Relaxed structures from a DFT study of tricarbonyl(2,3-dimethylbutadiene)ruthenium adsorbed on bare monoclinic WO3(001)

They can include metastable forms and reference structures, such as a clean host or a free molecule. Learned potentials proposed many of the starting structures, and made any amorphous part.

A slab (C9H10O99RuW32), relaxed in r2SCAN+rVV10 with the first 64 atoms held:
151
Lattice="10.4162 0 0 -0.0416 10.4161 0 0 0 37" pbc="T T F"
O 4.424 1.112 5
O 9.318 1.441 5.007
O 9.612 6.32 5
O 4.089 6.649 5.007
W 4.149 1.048 6.661
W 9.277 1.123 6.662
O 8.126 4.812 6.746
O 2.88 4.854 6.699
W 4.048 6.331 6.662
W 9.336 6.256 6.661
O 2.897 10.02 6.746
O 8.067 10.062 6.699
O 2.665 2.281 6.782
O 5.561 5.127 6.781
O 7.852 7.489 6.782
O 0.332 10.335 6.781
O 7.856 2.3 7.171
O 0.109 2.528 7.24
O 5.28 2.561 7.194
O 0.368 5.108 7.168
O 2.628 7.508 7.171
O 5.297 7.737 7.24
O 0.051 7.769 7.194
O 5.555 10.316 7.168
W 1.564 3.659 7.407
W 6.673 3.763 7.408
W 6.751 8.867 7.407
W 1.444 8.971 7.408
O 9.296 0.739 8.964
O 3.805 1.02 8.976
O 4.067 5.947 8.964
O 8.992 6.228 8.976
O 1.916 3.687 9.095
O 6.723 4.072 9.104
O 7.103 8.895 9.095
O 1.494 9.28 9.104
W 4.215 0.994 10.665
W 9.344 1.102 10.664
O 0.459 2.131 10.727
O 5.624 2.179 10.667
O 8.207 2.538 10.728
O 0.05 4.708 10.725
W 9.402 6.202 10.665
W 4.115 6.31 10.664
O 5.646 7.339 10.727
O 0.395 7.387 10.667
O 2.978 7.746 10.728
O 5.237 9.916 10.725
O 3.039 2.491 11.233
O 5.211 4.751 11.222
O 2.626 5.152 11.223
O 8.226 7.699 11.233
O -0.018 9.959 11.222
O 7.813 10.36 11.223
W 1.601 3.622 11.293
W 6.707 3.693 11.293
O 7.883 5.107 11.284
W 6.788 8.83 11.293
W 1.478 8.902 11.293
O 2.654 10.315 11.284
O 4.554 1.029 12.857
O 9.432 1.367 12.868
O 9.741 6.237 12.857
O 4.203 6.575 12.868
O 6.734 3.263 12.979
O 1.202 3.59 12.989
O 1.506 8.464 12.978
O 6.388 8.791 12.986
W 9.447 0.919 14.548
O 8.249 9.919 14.534
W 4.157 0.986 14.55
O 2.722 2.128 14.602
O 3.065 4.723 14.559
O 8.322 4.676 14.625
O 5.737 5.094 14.646
W 4.226 6.138 14.556
W 9.344 6.195 14.555
O 7.912 7.335 14.622
O 3.093 9.881 14.608
O 0.506 10.297 14.626
O 7.959 2.088 15.096
O 5.291 2.498 15.122
O 0.489 5.122 15.119
O 2.736 7.302 15.113
O 0.067 7.7 15.125
O 5.684 10.338 15.105
O 0.127 2.44 15.183
W 6.814 3.521 15.185
W 1.536 3.61 15.164
O 5.316 7.659 15.182
W 1.586 8.732 15.174
W 6.727 8.825 15.181
O 9.383 0.538 16.714
O 3.872 0.912 16.727
O 1.973 3.572 16.849
O 4.209 5.8 16.768
O 9.044 6.145 16.773
O 6.886 3.868 16.887
O 7.144 8.812 16.869
O 1.641 9.115 16.872
W 4.239 0.929 18.414
W 9.465 0.863 18.407
W 4.251 6.088 18.471
W 9.424 6.138 18.457
O 0.488 2.023 18.555
O 5.672 2.071 18.602
O 0.15 4.67 18.587
O 0.432 7.303 18.588
O 5.673 7.263 18.646
O 3.069 7.565 18.642
O 8.327 2.336 18.699
O 5.338 9.897 18.672
O 3.128 2.337 19.045
O 5.358 4.675 19.034
O 2.763 5.011 19.036
O 0.118 9.911 19.041
W 1.634 3.515 19.095
O 8.293 7.546 19.082
W 1.656 8.744 19.142
O 2.817 10.218 19.124
O 7.979 10.236 19.098
W 6.883 3.522 19.185
O 8.047 4.983 19.154
W 6.831 8.738 19.192
O 6.823 3.206 20.846
O 1.303 3.439 20.755
O 1.621 8.457 20.809
O 6.532 8.698 20.853
O 4.135 6.411 21.002
O 10.128 6.055 21.149
C 3.306 6.188 21.783
C 0.57 5.98 21.919
H 3.084 2.603 22.374
H 4.599 3.398 22.827
H 1.079 2.313 22.872
Ru 2.034 5.903 23.146
C 3.663 2.993 23.211
H 10.073 3.204 23.425
C 0.649 2.852 23.71
C 1.951 7.718 23.757
H 3.913 2.154 23.869
C 2.913 4.036 23.985
C 1.503 3.985 24.186
O 1.905 8.789 24.15
H 4.628 5.308 24.264
H 0.521 2.148 24.539
C 3.584 5.188 24.531
C 0.914 5.106 24.868
H 10.246 5.145 24.875
H 3.344 5.529 25.532
H 1.373 5.497 25.768

A slab (C9H10O99RuW32), relaxed in r2SCAN+rVV10 with the first 64 atoms held:
151
Lattice="10.4162 0 0 -0.0416 10.4161 0 0 0 37" pbc="T T F"
O 4.424 1.112 5
O 9.318 1.441 5.007
O 9.612 6.32 5
O 4.089 6.649 5.007
W 4.149 1.048 6.661
W 9.277 1.123 6.662
O 8.126 4.812 6.746
O 2.88 4.854 6.699
W 4.048 6.331 6.662
W 9.336 6.256 6.661
O 2.897 10.02 6.746
O 8.067 10.062 6.699
O 2.665 2.281 6.782
O 5.561 5.127 6.781
O 7.852 7.489 6.782
O 0.332 10.335 6.781
O 7.856 2.3 7.171
O 0.109 2.528 7.24
O 5.28 2.561 7.194
O 0.368 5.108 7.168
O 2.628 7.508 7.171
O 5.297 7.737 7.24
O 0.051 7.769 7.194
O 5.555 10.316 7.168
W 1.564 3.659 7.407
W 6.673 3.763 7.408
W 6.751 8.867 7.407
W 1.444 8.971 7.408
O 9.296 0.739 8.964
O 3.805 1.02 8.976
O 4.067 5.947 8.964
O 8.992 6.228 8.976
O 1.916 3.687 9.095
O 6.723 4.072 9.104
O 7.103 8.895 9.095
O 1.494 9.28 9.104
W 4.215 0.994 10.665
W 9.344 1.102 10.664
O 0.459 2.131 10.727
O 5.624 2.179 10.667
O 8.207 2.538 10.728
O 0.05 4.708 10.725
W 9.402 6.202 10.665
W 4.115 6.31 10.664
O 5.646 7.339 10.727
O 0.395 7.387 10.667
O 2.978 7.746 10.728
O 5.237 9.916 10.725
O 3.039 2.491 11.233
O 5.211 4.751 11.222
O 2.626 5.152 11.223
O 8.226 7.699 11.233
O -0.018 9.959 11.222
O 7.813 10.36 11.223
W 1.601 3.622 11.293
W 6.707 3.693 11.293
O 7.883 5.107 11.284
W 6.788 8.83 11.293
W 1.478 8.902 11.293
O 2.654 10.315 11.284
O 4.554 1.029 12.857
O 9.432 1.367 12.868
O 9.741 6.237 12.857
O 4.203 6.575 12.868
O 6.737 3.253 12.978
O 1.205 3.586 12.989
O 1.5 8.463 12.976
O 6.4 8.793 12.989
W 4.154 0.971 14.549
O 3.071 4.716 14.547
W 9.46 0.93 14.556
O 2.724 2.123 14.616
O 8.325 4.673 14.621
O 5.741 5.088 14.615
W 4.23 6.135 14.55
W 9.35 6.187 14.557
O 7.92 7.336 14.638
O 3.089 9.87 14.591
O 8.258 9.931 14.566
O 0.51 10.301 14.637
O 7.967 2.093 15.116
O 5.29 2.487 15.125
O 0.502 5.126 15.106
O 2.735 7.296 15.105
O 0.066 7.701 15.129
O 5.681 10.332 15.103
O 0.134 2.45 15.185
W 6.806 3.516 15.17
W 1.551 3.615 15.17
O 5.322 7.655 15.177
W 1.585 8.725 15.184
W 6.735 8.824 15.183
O 3.837 0.859 16.723
O 4.213 5.789 16.718
O 9.447 0.57 16.766
O 9.086 6.114 16.779
O 1.982 3.6 16.858
O 6.847 3.899 16.867
O 7.136 8.816 16.875
O 1.653 9.094 16.882
W 4.215 0.902 18.406
W 4.257 6.118 18.413
W 9.486 0.912 18.458
O 5.654 2.064 18.525
W 9.422 6.123 18.474
O 0.518 2.047 18.624
O 8.305 2.349 18.602
O 0.173 4.663 18.649
O 0.447 7.284 18.604
O 5.686 7.254 18.646
O 3.094 7.556 18.667
O 5.35 9.894 18.679
O 3.144 2.333 19.026
O 8.3 7.545 19.045
W 1.678 3.548 19.133
W 6.833 3.513 19.118
O 5.34 4.699 19.051
O 2.812 5.04 19.071
O 8.026 4.96 19.101
O 0.139 9.905 19.08
O 7.998 10.235 19.105
W 1.622 8.731 19.189
W 6.853 8.759 19.186
O 2.826 10.192 19.152
O 6.795 3.146 20.771
O 1.439 3.481 20.809
O 1.615 8.396 20.846
O 6.559 8.686 20.849
O 9.77 6.003 21.018
O 9.456 1.563 21.132
C 9.603 5.174 21.812
C 9.419 2.431 21.892
H 2.459 4.683 22.792
H 2.364 2.593 22.926
Ru 9.443 3.858 23.157
H 1.741 6.218 23.295
H 1.442 1.21 23.528
C 7.563 3.983 23.555
C 2.028 5.222 23.632
C 1.849 2.187 23.793
O 6.46 4.069 23.841
C 0.855 4.51 24.236
C 0.768 3.088 24.304
H 2.807 5.343 24.391
H 10.126 6.305 24.542
H 2.588 2.029 24.584
C 10.13 5.237 24.728
H 9.832 1.48 24.762
C 9.965 2.552 24.851
H 9.668 4.952 25.665
H 9.541 2.975 25.753

A slab (C9H10O99RuW32), relaxed in r2SCAN+rVV10 with the first 64 atoms held:
151
Lattice="10.4162 0 0 -0.0416 10.4161 0 0 0 37" pbc="T T F"
O 4.424 1.112 5
O 9.318 1.441 5.007
O 9.612 6.32 5
O 4.089 6.649 5.007
W 4.149 1.048 6.661
W 9.277 1.123 6.662
O 8.126 4.812 6.746
O 2.88 4.854 6.699
W 4.048 6.331 6.662
W 9.336 6.256 6.661
O 2.897 10.02 6.746
O 8.067 10.062 6.699
O 2.665 2.281 6.782
O 5.561 5.127 6.781
O 7.852 7.489 6.782
O 0.332 10.335 6.781
O 7.856 2.3 7.171
O 0.109 2.528 7.24
O 5.28 2.561 7.194
O 0.368 5.108 7.168
O 2.628 7.508 7.171
O 5.297 7.737 7.24
O 0.051 7.769 7.194
O 5.555 10.316 7.168
W 1.564 3.659 7.407
W 6.673 3.763 7.408
W 6.751 8.867 7.407
W 1.444 8.971 7.408
O 9.296 0.739 8.964
O 3.805 1.02 8.976
O 4.067 5.947 8.964
O 8.992 6.228 8.976
O 1.916 3.687 9.095
O 6.723 4.072 9.104
O 7.103 8.895 9.095
O 1.494 9.28 9.104
W 4.215 0.994 10.665
W 9.344 1.102 10.664
O 0.459 2.131 10.727
O 5.624 2.179 10.667
O 8.207 2.538 10.728
O 0.05 4.708 10.725
W 9.402 6.202 10.665
W 4.115 6.31 10.664
O 5.646 7.339 10.727
O 0.395 7.387 10.667
O 2.978 7.746 10.728
O 5.237 9.916 10.725
O 3.039 2.491 11.233
O 5.211 4.751 11.222
O 2.626 5.152 11.223
O 8.226 7.699 11.233
O -0.018 9.959 11.222
O 7.813 10.36 11.223
W 1.601 3.622 11.293
W 6.707 3.693 11.293
O 7.883 5.107 11.284
W 6.788 8.83 11.293
W 1.478 8.902 11.293
O 2.654 10.315 11.284
O 4.554 1.029 12.857
O 9.432 1.367 12.868
O 9.741 6.237 12.857
O 4.203 6.575 12.868
O 6.736 3.254 12.976
O 1.203 3.591 12.989
O 1.508 8.465 12.978
O 6.389 8.802 12.987
W 4.239 6.129 14.549
W 9.333 6.198 14.548
W 9.461 0.925 14.553
W 4.155 0.991 14.556
O 2.725 2.134 14.622
O 3.066 4.72 14.554
O 8.32 4.671 14.609
O 5.746 5.086 14.624
O 7.905 7.343 14.602
O 3.092 9.885 14.626
O 8.254 9.928 14.56
O 0.509 10.295 14.642
O 7.968 2.087 15.105
O 5.297 2.496 15.124
O 0.481 5.129 15.113
O 2.739 7.289 15.103
O 0.062 7.698 15.117
O 5.677 10.337 15.116
O 0.133 2.446 15.18
W 6.822 3.515 15.184
W 1.537 3.627 15.173
O 5.318 7.654 15.179
W 1.591 8.715 15.172
W 6.727 8.832 15.18
O 4.236 5.754 16.729
O 8.989 6.143 16.734
O 9.413 0.581 16.756
O 3.873 0.944 16.767
O 1.946 3.622 16.865
O 6.895 3.875 16.885
O 7.143 8.808 16.869
O 1.65 9.053 16.876
W 4.267 6.101 18.42
W 9.301 6.208 18.429
W 9.485 0.894 18.452
W 4.145 1.012 18.473
O 0.145 2.38 18.598
O 5.334 2.428 18.64
O 0.386 5.043 18.639
O 0.092 7.594 18.649
O 5.339 7.587 18.593
O 7.993 2.07 18.739
O 2.769 7.253 18.685
O 5.598 10.249 18.652
O 2.722 2.099 19
O 3.064 9.916 19.041
O 0.414 10.206 18.984
W 1.567 3.645 19.134
O 8.304 4.737 19.125
O 3.067 4.769 19.122
O 5.637 5.03 19.058
O 7.937 7.302 19.058
W 1.638 8.705 19.146
W 6.862 3.508 19.197
W 6.752 8.849 19.176
O 8.248 9.978 19.157
O 1.263 3.618 20.801
O 1.551 8.483 20.823
O 6.419 8.797 20.831
O 6.753 3.272 20.867
O 4.382 1.026 20.961
O 10.16 1.057 21.434
C 3.526 1.022 21.748
C 0.707 1.03 22.06
H 3.077 4.438 22.519
H 4.661 3.727 22.866
H 1.053 4.497 23.045
Ru 2.285 1.051 23.156
C 3.717 4.047 23.309
C 2.318 9.608 23.641
H 10.151 3.535 23.721
C 0.726 3.943 23.92
H 3.938 4.868 23.998
O 2.379 8.52 23.982
C 3.077 2.917 24.059
H 4.884 1.755 24.195
C 1.677 2.858 24.321
C 3.848 1.788 24.513
H 0.63 4.646 24.753
H 0.123 1.553 25.027
C 1.2 1.669 24.974
H 3.678 1.379 25.502
H 1.729 1.266 25.828

A slab (C9H10O99RuW32), relaxed in r2SCAN+rVV10 with the first 64 atoms held:
151
Lattice="10.4162 0 0 -0.0416 10.4161 0 0 0 37" pbc="T T F"
O 4.424 1.112 5
O 9.318 1.441 5.007
O 9.612 6.32 5
O 4.089 6.649 5.007
W 4.149 1.048 6.661
W 9.277 1.123 6.662
O 8.126 4.812 6.746
O 2.88 4.854 6.699
W 4.048 6.331 6.662
W 9.336 6.256 6.661
O 2.897 10.02 6.746
O 8.067 10.062 6.699
O 2.665 2.281 6.782
O 5.561 5.127 6.781
O 7.852 7.489 6.782
O 0.332 10.335 6.781
O 7.856 2.3 7.171
O 0.109 2.528 7.24
O 5.28 2.561 7.194
O 0.368 5.108 7.168
O 2.628 7.508 7.171
O 5.297 7.737 7.24
O 0.051 7.769 7.194
O 5.555 10.316 7.168
W 1.564 3.659 7.407
W 6.673 3.763 7.408
W 6.751 8.867 7.407
W 1.444 8.971 7.408
O 9.296 0.739 8.964
O 3.805 1.02 8.976
O 4.067 5.947 8.964
O 8.992 6.228 8.976
O 1.916 3.687 9.095
O 6.723 4.072 9.104
O 7.103 8.895 9.095
O 1.494 9.28 9.104
W 4.215 0.994 10.665
W 9.344 1.102 10.664
O 0.459 2.131 10.727
O 5.624 2.179 10.667
O 8.207 2.538 10.728
O 0.05 4.708 10.725
W 9.402 6.202 10.665
W 4.115 6.31 10.664
O 5.646 7.339 10.727
O 0.395 7.387 10.667
O 2.978 7.746 10.728
O 5.237 9.916 10.725
O 3.039 2.491 11.233
O 5.211 4.751 11.222
O 2.626 5.152 11.223
O 8.226 7.699 11.233
O -0.018 9.959 11.222
O 7.813 10.36 11.223
W 1.601 3.622 11.293
W 6.707 3.693 11.293
O 7.883 5.107 11.284
W 6.788 8.83 11.293
W 1.478 8.902 11.293
O 2.654 10.315 11.284
O 4.554 1.029 12.857
O 9.432 1.367 12.868
O 9.741 6.237 12.857
O 4.203 6.575 12.868
O 6.747 3.269 12.979
O 1.201 3.597 13.01
O 1.514 8.474 12.979
O 6.373 8.804 12.984
O 8.239 9.921 14.537
W 9.434 0.925 14.552
W 4.186 1.01 14.558
O 2.715 2.135 14.607
O 3.057 4.719 14.565
W 4.232 6.168 14.561
W 9.337 6.248 14.552
O 7.878 7.341 14.569
O 3.086 9.897 14.65
O 0.492 10.295 14.648
O 8.318 4.693 14.658
O 5.723 5.09 14.655
O 7.966 2.089 15.108
O 5.302 2.501 15.089
W 1.535 3.627 15.055
O 0.487 5.111 15.109
O 2.726 7.295 15.109
O 0.064 7.705 15.095
O 5.671 10.336 15.121
O 0.141 2.457 15.163
W 6.836 3.55 15.195
O 5.303 7.659 15.185
W 1.606 8.76 15.192
W 6.731 8.832 15.173
O 9.432 0.562 16.728
O 3.868 0.973 16.734
O 9.011 6.217 16.717
O 4.192 5.762 16.755
O 1.972 3.591 16.863
O 6.856 3.848 16.907
O 7.168 8.796 16.85
O 1.634 9.079 16.901
W 9.441 0.849 18.431
W 4.207 0.919 18.427
W 4.26 6.095 18.449
W 9.341 6.19 18.411
O 0.212 4.777 18.533
O 5.638 7.304 18.629
O 5.395 9.947 18.585
O 0.45 2.13 18.655
O 8.295 2.309 18.741
W 1.654 3.567 18.732
O 0.374 7.352 18.711
O 3.048 7.513 18.719
O 5.621 2.105 18.78
O 3.064 2.352 19.011
O 5.399 4.752 19.116
O 2.801 4.99 19.138
O 8.109 4.962 19.122
O 8.238 7.542 19.078
O 0.195 9.998 19.115
O 8.026 10.203 19.097
W 6.864 3.504 19.245
W 1.632 8.714 19.225
W 6.778 8.759 19.19
O 2.884 10.18 19.168
O 1.274 3.539 20.738
O 6.921 3.286 20.931
O 1.64 8.436 20.905
O 6.471 8.759 20.857
H 9.828 2.683 21.005
H 0.797 1.567 21.192
C 0.432 2.583 21.391
O 4.061 6.42 21.378
O 9.716 6.474 21.524
C 3.155 5.814 21.707
H 3.023 2.564 21.873
C 0.213 5.889 21.864
Ru 1.693 4.766 22.414
C 0.451 2.919 22.872
C 2.905 2.962 22.875
H 8.758 3.3 22.943
H 3.816 3.022 23.457
C 1.679 2.83 23.579
C 9.532 2.834 23.552
H 9.246 1.782 23.672
C 1.88 5.68 24.022
H 9.525 3.291 24.54
O 1.978 6.233 25.02
C 1.702 2.8 25.082
H 1.534 1.769 25.405
H 2.672 3.116 25.464
H 0.928 3.413 25.539

A slab (C9H10O99RuW32), relaxed in r2SCAN+rVV10 with the first 64 atoms held:
151
Lattice="10.4162 0 0 -0.0416 10.4161 0 0 0 37" pbc="T T F"
O 4.424 1.112 5
O 9.318 1.441 5.007
O 9.612 6.32 5
O 4.089 6.649 5.007
W 4.149 1.048 6.661
W 9.277 1.123 6.662
O 8.126 4.812 6.746
O 2.88 4.854 6.699
W 4.048 6.331 6.662
W 9.336 6.256 6.661
O 2.897 10.02 6.746
O 8.067 10.062 6.699
O 2.665 2.281 6.782
O 5.561 5.127 6.781
O 7.852 7.489 6.782
O 0.332 10.335 6.781
O 7.856 2.3 7.171
O 0.109 2.528 7.24
O 5.28 2.561 7.194
O 0.368 5.108 7.168
O 2.628 7.508 7.171
O 5.297 7.737 7.24
O 0.051 7.769 7.194
O 5.555 10.316 7.168
W 1.564 3.659 7.407
W 6.673 3.763 7.408
W 6.751 8.867 7.407
W 1.444 8.971 7.408
O 9.296 0.739 8.964
O 3.805 1.02 8.976
O 4.067 5.947 8.964
O 8.992 6.228 8.976
O 1.916 3.687 9.095
O 6.723 4.072 9.104
O 7.103 8.895 9.095
O 1.494 9.28 9.104
W 4.215 0.994 10.665
W 9.344 1.102 10.664
O 0.459 2.131 10.727
O 5.624 2.179 10.667
O 8.207 2.538 10.728
O 0.05 4.708 10.725
W 9.402 6.202 10.665
W 4.115 6.31 10.664
O 5.646 7.339 10.727
O 0.395 7.387 10.667
O 2.978 7.746 10.728
O 5.237 9.916 10.725
O 3.039 2.491 11.233
O 5.211 4.751 11.222
O 2.626 5.152 11.223
O 8.226 7.699 11.233
O -0.018 9.959 11.222
O 7.813 10.36 11.223
W 1.601 3.622 11.293
W 6.707 3.693 11.293
O 7.883 5.107 11.284
W 6.788 8.83 11.293
W 1.478 8.902 11.293
O 2.654 10.315 11.284
O 4.554 1.029 12.857
O 9.432 1.367 12.868
O 9.741 6.237 12.857
O 4.203 6.575 12.868
O 6.74 3.255 12.978
O 1.205 3.589 12.989
O 1.513 8.464 12.977
O 6.388 8.799 12.987
W 9.465 0.916 14.549
W 9.339 6.203 14.549
O 8.254 9.922 14.549
W 4.158 0.992 14.557
O 2.727 2.133 14.623
O 3.066 4.721 14.562
O 8.325 4.674 14.613
O 5.742 5.087 14.626
W 4.237 6.131 14.551
O 7.904 7.339 14.605
O 3.097 9.884 14.629
O 0.518 10.295 14.622
O 7.971 2.082 15.114
O 5.301 2.496 15.126
O 0.485 5.13 15.11
O 2.737 7.293 15.111
O 0.064 7.705 15.112
O 5.682 10.339 15.115
O 0.13 2.443 15.177
W 6.829 3.515 15.177
W 1.534 3.624 15.171
O 5.315 7.657 15.177
W 1.595 8.722 15.182
W 6.726 8.829 15.178
O 9.451 0.525 16.724
O 4.228 5.779 16.744
O 9.029 6.162 16.741
O 3.874 0.927 16.768
O 1.932 3.61 16.865
O 6.9 3.893 16.875
O 7.145 8.798 16.865
O 1.639 9.069 16.886
W 9.508 0.83 18.422
W 4.281 6.047 18.448
W 9.375 6.182 18.431
W 4.215 0.969 18.463
O 5.686 2.09 18.544
O 0.482 2.037 18.634
O 0.429 7.28 18.632
O 5.338 9.892 18.636
O 8.345 2.332 18.665
O 0.128 4.705 18.659
O 5.676 7.244 18.682
O 3.105 7.536 18.712
O 3.092 2.377 18.997
O 5.368 4.662 19.034
W 6.922 3.486 19.146
W 1.597 3.572 19.135
O 2.785 5.031 19.059
O 8.047 4.996 19.143
O 8.288 7.565 19.066
O 0.132 9.885 19.059
O 2.798 10.196 19.105
O 7.984 10.245 19.087
W 1.689 8.699 19.185
W 6.784 8.784 19.178
O 6.863 3.167 20.807
O 1.341 3.498 20.808
O 6.515 8.746 20.844
O 4.623 1.006 20.889
O 1.639 8.428 20.854
O 4.133 5.425 21.697
C 4.418 1.73 21.776
C 4.128 4.44 22.285
H 0.889 1.67 22.457
H 1.761 0.155 22.745
H 0.611 3.658 23.062
C 1.323 1.031 23.224
Ru 4.148 2.801 23.288
H 0.512 0.678 23.869
C 5.977 2.871 23.861
H 1.361 5.018 23.904
C 1.065 3.972 23.997
H 3.7 0.077 24.135
C 2.346 1.747 24.055
O 7.059 2.891 24.23
C 2.234 3.127 24.398
C 3.536 1.079 24.512
H 0.306 3.916 24.783
C 3.33 3.692 25.136
H 3.32 4.769 25.259
H 3.887 1.232 25.526
H 3.755 3.156 25.976

A slab (C9H10O99RuW32, net moment 0.1 μB), relaxed in r2SCAN+rVV10 with the first 64 atoms held:
151
Lattice="10.4162 0 0 -0.0416 10.4161 0 0 0 37" pbc="T T F"
O 4.424 1.112 5
O 9.318 1.441 5.007
O 9.612 6.32 5
O 4.089 6.649 5.007
W 4.149 1.048 6.661
W 9.277 1.123 6.662
O 8.126 4.812 6.746
O 2.88 4.854 6.699
W 4.048 6.331 6.662
W 9.336 6.256 6.661
O 2.897 10.02 6.746
O 8.067 10.062 6.699
O 2.665 2.281 6.782
O 5.561 5.127 6.781
O 7.852 7.489 6.782
O 0.332 10.335 6.781
O 7.856 2.3 7.171
O 0.109 2.528 7.24
O 5.28 2.561 7.194
O 0.368 5.108 7.168
O 2.628 7.508 7.171
O 5.297 7.737 7.24
O 0.051 7.769 7.194
O 5.555 10.316 7.168
W 1.564 3.659 7.407
W 6.673 3.763 7.408
W 6.751 8.867 7.407
W 1.444 8.971 7.408
O 9.296 0.739 8.964
O 3.805 1.02 8.976
O 4.067 5.947 8.964
O 8.992 6.228 8.976
O 1.916 3.687 9.095
O 6.723 4.072 9.104
O 7.103 8.895 9.095
O 1.494 9.28 9.104
W 4.215 0.994 10.665
W 9.344 1.102 10.664
O 0.459 2.131 10.727
O 5.624 2.179 10.667
O 8.207 2.538 10.728
O 0.05 4.708 10.725
W 9.402 6.202 10.665
W 4.115 6.31 10.664
O 5.646 7.339 10.727
O 0.395 7.387 10.667
O 2.978 7.746 10.728
O 5.237 9.916 10.725
O 3.039 2.491 11.233
O 5.211 4.751 11.222
O 2.626 5.152 11.223
O 8.226 7.699 11.233
O -0.018 9.959 11.222
O 7.813 10.36 11.223
W 1.601 3.622 11.293
W 6.707 3.693 11.293
O 7.883 5.107 11.284
W 6.788 8.83 11.293
W 1.478 8.902 11.293
O 2.654 10.315 11.284
O 4.554 1.029 12.857
O 9.432 1.367 12.868
O 9.741 6.237 12.857
O 4.203 6.575 12.868
O 6.741 3.28 12.98
O 1.21 3.586 13.013
O 1.51 8.487 12.98
O 6.389 8.793 12.985
W 4.251 0.995 14.568
W 9.408 0.977 14.562
O 3.044 4.73 14.597
W 4.21 6.225 14.571
W 9.396 6.236 14.562
O 7.903 7.336 14.615
O 8.23 9.935 14.568
O 2.726 2.134 14.651
O 8.301 4.706 14.682
O 5.69 5.081 14.692
O 3.071 9.914 14.675
O 0.459 10.288 14.687
W 1.581 3.598 15.035
O 7.958 2.107 15.102
O 5.311 2.484 15.1
O 0.476 5.082 15.104
O 2.725 7.318 15.104
O 0.079 7.691 15.107
O 5.663 10.302 15.112
O 0.147 2.446 15.175
W 6.824 3.606 15.21
O 5.319 7.649 15.19
W 1.595 8.816 15.207
W 6.79 8.804 15.189
O 9.409 0.578 16.762
O 3.875 0.97 16.765
O 4.173 5.78 16.783
O 9.031 6.201 16.752
O 1.959 3.594 16.896
O 6.846 3.853 16.935
O 7.162 8.797 16.887
O 1.626 9.086 16.931
W 9.35 6.185 18.441
W 4.207 0.922 18.452
W 9.436 0.862 18.456
W 4.254 6.104 18.47
O 0.19 4.756 18.607
O 5.66 7.285 18.648
O 5.371 9.931 18.63
O 0.472 2.11 18.671
W 1.665 3.564 18.729
O 0.397 7.337 18.709
O 3.069 7.543 18.742
O 5.64 2.092 18.777
O 8.317 2.341 18.767
O 3.091 2.372 19.049
O 5.373 4.737 19.13
O 2.783 5.01 19.144
O 8.075 4.988 19.138
O 8.267 7.566 19.096
O 0.169 9.985 19.132
O 8.002 10.23 19.12
W 6.856 3.515 19.242
W 1.626 8.723 19.222
W 6.787 8.758 19.196
O 2.854 10.206 19.184
O 1.298 3.521 20.76
O 6.902 3.29 20.928
O 1.627 8.438 20.901
O 6.485 8.739 20.864
H 9.842 2.681 21.011
H 0.801 1.556 21.22
C 0.443 2.578 21.407
O 4.064 6.41 21.388
O 9.723 6.446 21.492
C 3.16 5.803 21.721
H 3.027 2.554 21.92
C 0.22 5.871 21.851
Ru 1.696 4.76 22.426
C 0.445 2.92 22.887
C 2.899 2.958 22.918
H 8.753 3.31 22.932
H 3.802 3.022 23.511
C 1.664 2.835 23.609
C 9.519 2.843 23.553
H 9.227 1.793 23.674
C 1.868 5.689 24.03
H 9.502 3.305 24.538
O 1.957 6.251 25.024
C 1.67 2.817 25.112
H 1.494 1.79 25.442
H 2.636 3.133 25.503
H 0.892 3.437 25.555
